Relaxed structures from a DFT study of Mn on Al's site at the top of the slip by 1/6[11-2] on (111) in Al (Fm-3m)

They can include metastable forms and reference structures, such as a clean host or a free molecule. Learned potentials proposed many of the starting structures, and made any amorphous part.

A guest at one site (Al119Mn, net moment 3.1 μB), relaxed in r2SCAN with the slip held:
120
Lattice="8.4746 -4.8928 0 0 9.7857 0 -0.5367 1.3211 23.1766" pbc="T T T"
Al 5.631 -1.621 1.106
Al 1.434 0.829 1.139
Al 4.215 0.829 1.139
Al 7.045 0.827 1.105
Al 2.825 3.236 1.14
Al -0.021 3.274 1.098
Al 5.671 3.275 1.098
Al 1.412 5.686 1.106
Al 4.238 5.686 1.105
Al 7.08 5.72 1.106
Al 2.825 8.13 1.098
Al 0.019 8.164 1.107
Al 4.216 -0.778 3.405
Al 7.062 -0.815 3.405
Al 0.042 1.631 3.406
Mn 2.825 1.631 3.407
Al 5.608 1.631 3.405
Al 1.434 4.04 3.405
Al 4.217 4.041 3.405
Al 7.062 4.078 3.405
Al 0 6.524 3.405
Al 2.825 6.523 3.405
Al 5.649 6.524 3.405
Al 1.433 9.007 3.406
Al 7.08 -2.458 5.707
Al 2.824 0.025 5.674
Al 5.671 -0.013 5.715
Al 1.434 2.433 5.674
Al 4.216 2.433 5.675
Al 7.045 2.435 5.707
Al 0.019 4.883 5.706
Al 2.824 4.917 5.715
Al 5.631 4.884 5.707
Al 1.411 7.362 5.707
Al 4.238 7.362 5.707
Al -0.021 9.773 5.716
Al 5.655 -1.633 8.019
Al 1.412 0.814 7.997
Al 4.238 0.814 7.998
Al 7.066 0.812 8.019
Al 0.008 3.258 8.014
Al 2.825 3.262 7.999
Al 5.642 3.257 8.016
Al 1.413 5.715 8.019
Al 4.236 5.714 8.019
Al 7.058 5.704 8.019
Al -0.006 8.153 8.02
Al 2.826 8.163 8.016
Al 4.238 -0.814 10.334
Al 7.064 -0.816 10.335
Al 0.002 1.63 10.333
Al 2.825 1.631 10.323
Al 5.647 1.629 10.335
Al 1.414 4.078 10.333
Al 4.234 4.077 10.335
Al 7.06 4.076 10.335
Al -0.001 6.525 10.339
Al 2.825 6.525 10.335
Al 5.65 6.522 10.339
Al 1.413 8.972 10.334
Al 5.112 -1.939 12.722
Al 7.937 -1.942 12.723
Al 0.875 0.505 12.725
Al 3.699 0.507 12.722
Al 6.527 0.507 12.723
Al 2.289 2.95 12.721
Al 5.113 2.952 12.724
Al 7.938 2.953 12.724
Al 0.877 5.397 12.724
Al 3.702 5.399 12.723
Al 6.525 5.398 12.725
Al 2.287 7.844 12.723
Al 7.937 -3.572 15.044
Al 3.701 -1.125 15.042
Al 6.525 -1.126 15.042
Al 2.289 1.321 15.044
Al 5.114 1.321 15.043
Al 7.938 1.321 15.043
Al 0.876 3.767 15.041
Al 3.701 3.768 15.041
Al 6.526 3.768 15.043
Al 2.288 6.214 15.044
Al 5.113 6.213 15.043
Al 0.875 8.66 15.043
Al 6.525 -2.756 17.353
Al 2.288 -0.311 17.352
Al 5.113 -0.31 17.352
Al 7.937 -0.31 17.351
Al 0.876 2.137 17.354
Al 3.699 2.137 17.354
Al 6.526 2.137 17.353
Al 2.288 4.581 17.353
Al 5.114 4.584 17.351
Al 7.938 4.584 17.353
Al 0.876 7.029 17.353
Al 3.701 7.029 17.353
Al 5.113 -1.941 19.66
Al 7.94 -1.94 19.665
Al 0.878 0.506 19.665
Al 3.699 0.506 19.666
Al 6.523 0.507 19.665
Al 2.288 2.952 19.675
Al 5.111 2.954 19.667
Al 7.938 2.953 19.661
Al 0.875 5.396 19.665
Al 3.701 5.396 19.665
Al 6.527 5.399 19.665
Al 2.288 7.843 19.665
Al 7.945 -3.567 21.973
Al 3.7 -1.132 21.97
Al 6.521 -1.122 21.97
Al 2.288 1.322 21.99
Al 5.106 1.326 21.974
Al 7.933 1.324 21.969
Al 0.876 3.768 21.99
Al 3.7 3.768 21.99
Al 6.53 3.771 21.97
Al 2.288 6.206 21.973
Al 5.118 6.215 21.97
Al 0.877 8.654 21.97

A guest at one site (Al119Mn, net moment 3.2 μB), relaxed in r2SCAN with the slip held:
120
Lattice="8.4746 -4.8928 0 0 9.7857 0 -0.5367 1.3211 23.1766" pbc="T T T"
Al 5.65 -1.631 1.101
Al 1.413 0.816 1.102
Al 4.236 0.817 1.103
Al 7.063 0.816 1.102
Al 0 3.262 1.1
Al 2.825 3.26 1.102
Al 5.651 3.262 1.1
Al 1.413 5.709 1.102
Al 4.237 5.708 1.102
Al 7.062 5.708 1.103
Al 0 8.155 1.102
Al 2.824 8.154 1.1
Al 4.236 -0.816 3.411
Al 7.06 -0.815 3.411
Al 0.002 1.632 3.412
Al 2.825 1.631 3.421
Al 5.649 1.633 3.413
Al 1.412 4.076 3.411
Al 4.238 4.076 3.412
Al 7.064 4.078 3.411
Al 0 6.524 3.407
Al 2.825 6.522 3.411
Al 5.649 6.523 3.407
Al 1.414 8.97 3.411
Al 7.059 -2.445 5.718
Al 2.825 0.002 5.739
Al 5.644 0.004 5.724
Al 1.414 2.447 5.739
Al 4.238 2.447 5.741
Al 7.065 2.45 5.723
Al -0.005 4.896 5.72
Al 2.825 4.885 5.723
Al 5.654 4.893 5.722
Al 1.411 7.335 5.718
Al 4.237 7.333 5.72
Al 0.005 9.789 5.723
Al 5.635 -1.624 8.031
Al 7.045 0.83 8.035
Al -0.023 3.276 8.017
Al 5.669 3.273 8.031
Al 1.412 5.691 8.03
Al 4.241 5.685 8.035
Al 7.08 5.718 8.034
Al 2.825 8.128 8.017
Al 0.017 8.166 8.035
Al 1.431 0.826 8.06
Al 4.216 0.828 8.063
Al 2.825 3.238 8.064
Al 4.216 -0.795 10.324
Al 7.063 -0.816 10.339
Al 0.044 1.643 10.342
Mn 2.83 1.634 10.333
Al 1.42 4.049 10.324
Al 7.061 4.077 10.346
Al -0.005 6.533 10.341
Al 2.824 6.524 10.339
Al 5.655 6.514 10.342
Al 1.445 9.003 10.343
Al 5.605 1.631 10.351
Al 4.214 4.039 10.352
Al 5.104 -1.936 12.706
Al 7.921 -1.942 12.727
Al 0.884 0.509 12.717
Al 3.694 0.515 12.67
Al 6.528 0.509 12.723
Al 2.294 2.942 12.669
Al 5.121 2.956 12.73
Al 7.943 2.957 12.723
Al 0.876 5.389 12.705
Al 3.705 5.4 12.723
Al 6.533 5.4 12.722
Al 2.279 7.832 12.728
Al 7.937 -3.572 15.04
Al 3.699 -1.121 15.025
Al 6.524 -1.125 15.035
Al 2.289 1.322 15.017
Al 5.108 1.319 15.024
Al 7.939 1.322 15.034
Al 0.879 3.764 15.025
Al 3.697 3.764 15.025
Al 6.531 3.77 15.041
Al 2.288 6.213 15.035
Al 5.114 6.215 15.034
Al 0.876 8.66 15.041
Al 6.525 -2.755 17.346
Al 2.288 -0.31 17.341
Al 5.112 -0.309 17.345
Al 7.939 -0.308 17.342
Al 0.876 2.137 17.341
Al 3.7 2.136 17.338
Al 6.526 2.136 17.344
Al 2.289 4.582 17.345
Al 5.112 4.584 17.344
Al 7.937 4.582 17.349
Al 0.877 7.028 17.346
Al 3.701 7.029 17.341
Al 5.112 -1.94 19.656
Al 7.937 -1.941 19.656
Al 0.876 0.506 19.658
Al 3.7 0.507 19.657
Al 6.526 0.506 19.657
Al 2.289 2.951 19.656
Al 5.112 2.951 19.656
Al 7.938 2.951 19.656
Al 0.877 5.398 19.658
Al 3.701 5.399 19.657
Al 6.524 5.399 19.658
Al 2.288 7.845 19.655
Al 7.937 -3.572 21.967
Al 3.701 -1.126 21.965
Al 6.525 -1.126 21.966
Al 2.289 1.322 21.967
Al 5.114 1.322 21.966
Al 7.938 1.321 21.967
Al 0.877 3.768 21.965
Al 3.701 3.768 21.964
Al 6.526 3.767 21.965
Al 2.288 6.214 21.967
Al 5.112 6.213 21.967
Al 0.875 8.66 21.966

A guest at one site (Al119Mn, net moment 3.1 μB), relaxed in r2SCAN with the slip held:
120
Lattice="8.4746 -4.8928 0 0 9.7857 0 -0.5367 1.3211 23.1766" pbc="T T T"
Al 5.648 -1.63 1.104
Al 1.412 0.815 1.114
Al 4.236 0.817 1.106
Al 7.062 0.816 1.1
Al 0 3.26 1.105
Al 2.825 3.26 1.105
Al 5.652 3.263 1.104
Al 1.412 5.706 1.104
Al 4.237 5.708 1.1
Al 7.064 5.709 1.105
Al 0.002 8.155 1.104
Al 2.823 8.155 1.105
Al 4.231 -0.812 3.414
Al 7.058 -0.814 3.41
Al 0.001 1.631 3.43
Al 2.825 1.631 3.43
Al 5.654 1.634 3.41
Al 1.412 4.07 3.413
Al 4.242 4.079 3.409
Al 7.068 4.082 3.413
Al 0.001 6.519 3.41
Al 2.824 6.518 3.41
Al 5.646 6.526 3.41
Al 1.412 8.971 3.429
Al 7.043 -2.436 5.716
Al 5.633 0.011 5.723
Al 4.258 2.459 5.715
Al 7.079 2.457 5.725
Al -0.001 4.873 5.723
Al 2.825 4.872 5.723
Al 5.667 4.903 5.724
Al 1.411 7.317 5.716
Al 4.22 7.348 5.723
Al 2.803 0.013 5.755
Al 1.413 2.421 5.755
Al 0.022 9.799 5.758
Al 5.648 -1.633 8.02
Mn 1.42 0.819 8.037
Al 4.201 0.817 8.021
Al 7.06 0.817 8.024
Al 0.018 3.226 8.022
Al 2.808 3.229 8.021
Al 5.65 3.262 8.024
Al 1.41 5.708 8.021
Al 4.238 5.706 8.024
Al 7.1 5.705 8.027
Al 0.016 8.189 8.027
Al 2.803 8.189 8.022
Al 4.261 -0.831 10.338
Al 7.08 -0.82 10.325
Al 0.019 1.619 10.305
Al 2.809 1.622 10.303
Al 5.63 1.619 10.332
Al 1.412 4.106 10.338
Al 4.219 4.067 10.332
Al -0.002 6.548 10.333
Al 2.83 6.542 10.325
Al 5.668 6.51 10.333
Al 1.412 8.992 10.304
Al 7.035 4.061 10.35
Al 5.118 -1.945 12.719
Al 7.942 -1.946 12.709
Al 0.87 0.502 12.703
Al 3.699 0.508 12.701
Al 6.525 0.504 12.715
Al 2.29 2.949 12.701
Al 7.936 2.949 12.731
Al 5.12 2.955 12.722
Al 0.876 5.406 12.719
Al 3.698 5.399 12.715
Al 6.522 5.398 12.73
Al 2.286 7.851 12.709
Al 7.938 -3.572 15.035
Al 3.7 -1.124 15.034
Al 6.527 -1.124 15.035
Al 2.288 1.321 15.027
Al 5.113 1.321 15.036
Al 7.938 1.319 15.04
Al 0.877 3.767 15.034
Al 3.7 3.768 15.037
Al 6.524 3.767 15.044
Al 2.29 6.214 15.034
Al 5.111 6.215 15.04
Al 0.876 8.66 15.036
Al 6.525 -2.757 17.347
Al 2.288 -0.308 17.346
Al 5.114 -0.309 17.346
Al 7.94 -0.311 17.348
Al 0.877 2.135 17.345
Al 3.699 2.136 17.345
Al 6.525 2.136 17.347
Al 2.289 4.583 17.346
Al 5.112 4.583 17.348
Al 7.938 4.583 17.349
Al 0.876 7.029 17.346
Al 3.7 7.031 17.346
Al 5.113 -1.941 19.659
Al 7.938 -1.941 19.658
Al 0.876 0.506 19.66
Al 3.701 0.506 19.659
Al 6.525 0.506 19.66
Al 2.289 2.952 19.658
Al 5.113 2.952 19.659
Al 7.937 2.952 19.659
Al 0.876 5.398 19.66
Al 3.7 5.398 19.66
Al 6.525 5.398 19.661
Al 2.289 7.845 19.659
Al 7.939 -3.572 21.969
Al 3.7 -1.125 21.968
Al 6.525 -1.125 21.967
Al 2.287 1.322 21.97
Al 5.113 1.321 21.969
Al 7.938 1.321 21.969
Al 0.876 3.766 21.969
Al 3.701 3.768 21.967
Al 6.525 3.768 21.969
Al 2.288 6.214 21.969
Al 5.113 6.214 21.97
Al 0.875 8.66 21.967

A guest at one site (Al119Mn, net moment 3 μB), relaxed in r2SCAN with the slip held:
120
Lattice="8.4746 -4.8928 0 0 9.7857 0 -0.5367 1.3211 23.1766" pbc="T T T"
Al 5.645 -1.627 1.103
Al 1.412 0.816 1.122
Al 4.23 0.82 1.107
Al 7.057 0.818 1.102
Al 0 3.263 1.123
Al 2.825 3.262 1.124
Al 5.654 3.266 1.103
Al 1.412 5.7 1.106
Al 4.243 5.71 1.102
Al 7.069 5.713 1.106
Al 0.001 8.148 1.102
Al 2.824 8.148 1.102
Al 4.218 -0.806 3.414
Al 7.041 -0.803 3.405
Al 0.021 1.644 3.444
Al 2.803 1.644 3.446
Al 5.632 1.643 3.413
Al 1.413 4.051 3.446
Al 4.259 4.09 3.405
Al 7.081 4.087 3.414
Al -0.001 6.502 3.414
Al 2.826 6.501 3.413
Al 5.667 6.536 3.414
Al 1.412 8.946 3.405
Al 7.105 -2.448 5.716
Al 2.803 0.038 5.715
Al 5.65 -0.001 5.716
Mn 1.413 2.446 5.703
Al 4.196 2.447 5.714
Al 7.062 2.446 5.716
Al 0.022 4.855 5.715
Al 2.805 4.856 5.714
Al 5.649 4.893 5.716
Al 1.412 7.34 5.716
Al 4.237 7.339 5.716
Al 0.02 9.824 5.716
Al 5.668 -1.646 8.016
Al 1.411 0.844 7.978
Al 4.258 0.803 8.024
Al 7.082 0.806 8.015
Al 0.024 3.246 7.979
Al 2.802 3.248 7.979
Al 5.632 3.25 8.016
Al 1.413 5.733 8.024
Al 4.219 5.699 8.016
Al 7.041 5.696 8.024
Al -0.003 8.179 8.016
Al 2.826 8.178 8.015
Al 4.241 -0.819 10.336
Al 7.071 -0.82 10.329
Al 0 1.631 10.311
Al 2.825 1.63 10.312
Al 5.654 1.63 10.336
Al 1.413 4.077 10.314
Al 4.227 4.071 10.336
Al 7.058 4.075 10.338
Al -0.001 6.53 10.336
Al 2.826 6.529 10.337
Al 5.645 6.521 10.337
Al 1.413 8.98 10.33
Al 5.114 -1.94 12.725
Al 7.938 -1.945 12.715
Al 0.872 0.507 12.715
Al 3.7 0.508 12.72
Al 6.527 0.506 12.72
Al 2.288 2.951 12.709
Al 5.115 2.953 12.726
Al 7.94 2.952 12.725
Al 0.877 5.397 12.72
Al 3.701 5.4 12.726
Al 6.523 5.397 12.724
Al 2.288 7.846 12.72
Al 7.938 -3.572 15.041
Al 3.7 -1.124 15.039
Al 6.526 -1.126 15.039
Al 2.287 1.323 15.038
Al 5.114 1.322 15.04
Al 7.94 1.32 15.041
Al 0.877 3.766 15.037
Al 3.699 3.767 15.04
Al 6.526 3.767 15.041
Al 2.289 6.214 15.04
Al 5.113 6.214 15.042
Al 0.875 8.661 15.039
Al 2.288 -0.31 17.349
Al 7.939 -0.31 17.349
Al 2.288 4.583 17.349
Al 5.113 4.583 17.35
Al 7.937 4.583 17.35
Al 6.525 -2.756 17.351
Al 5.113 -0.311 17.35
Al 0.876 2.137 17.351
Al 3.701 2.137 17.35
Al 6.525 2.137 17.351
Al 0.876 7.03 17.351
Al 3.7 7.029 17.351
Al 5.113 -1.941 19.663
Al 7.938 -1.941 19.663
Al 0.875 0.505 19.661
Al 3.7 0.506 19.662
Al 6.525 0.505 19.661
Al 2.287 2.953 19.663
Al 5.114 2.952 19.662
Al 7.939 2.952 19.663
Al 0.876 5.397 19.663
Al 3.701 5.399 19.661
Al 6.525 5.399 19.662
Al 2.288 7.845 19.663
Al 7.94 -3.571 21.972
Al 3.7 -1.125 21.967
Al 6.528 -1.125 21.972
Al 2.286 1.321 21.972
Al 5.111 1.322 21.972
Al 7.938 1.319 21.972
Al 0.876 3.767 21.981
Al 3.699 3.77 21.974
Al 6.526 3.768 21.967
Al 2.289 6.212 21.972
Al 5.115 6.215 21.971
Al 0.875 8.658 21.972

A guest at one site (Al119Mn, net moment 3.1 μB), relaxed in r2SCAN with the slip held:
120
Lattice="8.4746 -4.8928 0 0 9.7857 0 -0.5367 1.3211 23.1766" pbc="T T T"
Al 5.65 -1.631 1.099
Mn 1.41 0.814 1.098
Al 4.196 0.816 1.099
Al 7.063 0.816 1.099
Al 0.021 3.226 1.099
Al 2.805 3.226 1.098
Al 5.65 3.262 1.099
Al 1.413 5.708 1.099
Al 4.237 5.708 1.098
Al 7.103 5.709 1.099
Al 0.021 8.19 1.099
Al 2.804 8.191 1.099
Al 4.258 -0.828 3.406
Al 7.081 -0.825 3.398
Al 0.022 1.618 3.365
Al 2.803 1.618 3.365
Al 5.632 1.619 3.398
Al 1.413 4.102 3.406
Al 4.218 4.068 3.397
Al 7.041 4.065 3.406
Al -0.001 6.546 3.399
Al 2.826 6.546 3.398
Al 5.667 6.512 3.398
Al 1.413 8.995 3.365
Al 7.07 -2.45 5.707
Al 2.825 -0.001 5.691
Al 5.654 -0.003 5.711
Al 1.412 2.446 5.692
Al 4.23 2.442 5.708
Al 7.057 2.445 5.712
Al 0.001 4.899 5.711
Al 2.824 4.899 5.712
Al 5.646 4.89 5.711
Al 1.413 7.348 5.708
Al 4.242 7.337 5.712
Al 0 9.785 5.691
Al 5.652 -1.632 8.018
Al 1.412 0.815 8.007
Al 4.235 0.815 8.016
Al 7.062 0.816 8.022
Al 0.002 3.261 8.017
Al 2.823 3.261 8.017
Al 5.648 3.261 8.018
Al 1.412 5.71 8.018
Al 4.237 5.708 8.022
Al 7.065 5.707 8.016
Al 0 8.156 8.017
Al 2.825 8.157 8.017
Al 4.237 -0.815 10.337
Al 7.062 -0.816 10.338
Al 0.002 1.631 10.336
Al 2.824 1.631 10.335
Al 5.65 1.631 10.336
Al 1.413 4.078 10.337
Al 4.237 4.077 10.337
Al 7.062 4.077 10.339
Al 0 6.524 10.337
Al 2.824 6.524 10.336
Al 5.65 6.524 10.337
Al 1.413 8.972 10.337
Al 5.113 -1.941 12.726
Al 7.939 -1.941 12.725
Al 0.876 0.506 12.727
Al 3.701 0.506 12.725
Al 6.526 0.506 12.726
Al 2.288 2.952 12.724
Al 5.114 2.952 12.725
Al 7.937 2.952 12.726
Al 0.876 5.398 12.726
Al 3.7 5.398 12.725
Al 6.524 5.399 12.727
Al 2.288 7.845 12.725
Al 7.938 -3.572 15.047
Al 3.7 -1.125 15.044
Al 6.525 -1.125 15.044
Al 2.287 1.321 15.046
Al 5.114 1.322 15.045
Al 7.938 1.321 15.045
Al 0.876 3.766 15.046
Al 3.702 3.768 15.043
Al 6.526 3.768 15.045
Al 2.288 6.214 15.045
Al 5.113 6.214 15.045
Al 0.875 8.66 15.045
Al 6.528 -2.755 17.356
Al 2.286 -0.309 17.356
Al 5.111 -0.308 17.356
Al 7.938 -0.312 17.356
Al 0.876 2.136 17.365
Al 3.699 2.138 17.357
Al 6.525 2.137 17.351
Al 2.289 4.581 17.356
Al 5.115 4.584 17.355
Al 7.94 4.583 17.356
Al 0.876 7.027 17.356
Al 3.7 7.029 17.351
Al 5.109 -1.937 19.663
Al 7.938 -1.94 19.684
Al 0.876 0.506 19.683
Al 3.693 0.51 19.667
Al 6.52 0.508 19.663
Al 7.939 2.946 19.663
Al 2.288 2.952 19.684
Al 5.117 2.956 19.663
Al 0.876 5.39 19.666
Al 3.706 5.4 19.663
Al 6.532 5.403 19.666
Al 2.287 7.838 19.663
Al 7.959 -3.559 22.006
Al 3.682 -1.116 21.974
Al 6.505 -1.113 21.965
Al 2.266 1.334 22.007
Al 5.096 1.333 21.974
Al 7.937 1.299 21.974
Al 0.876 3.742 22.007
Al 3.722 3.78 21.966
Al 6.544 3.777 21.975
Al 2.289 6.192 21.974
Al 5.131 6.225 21.974
Al 0.876 8.636 21.965
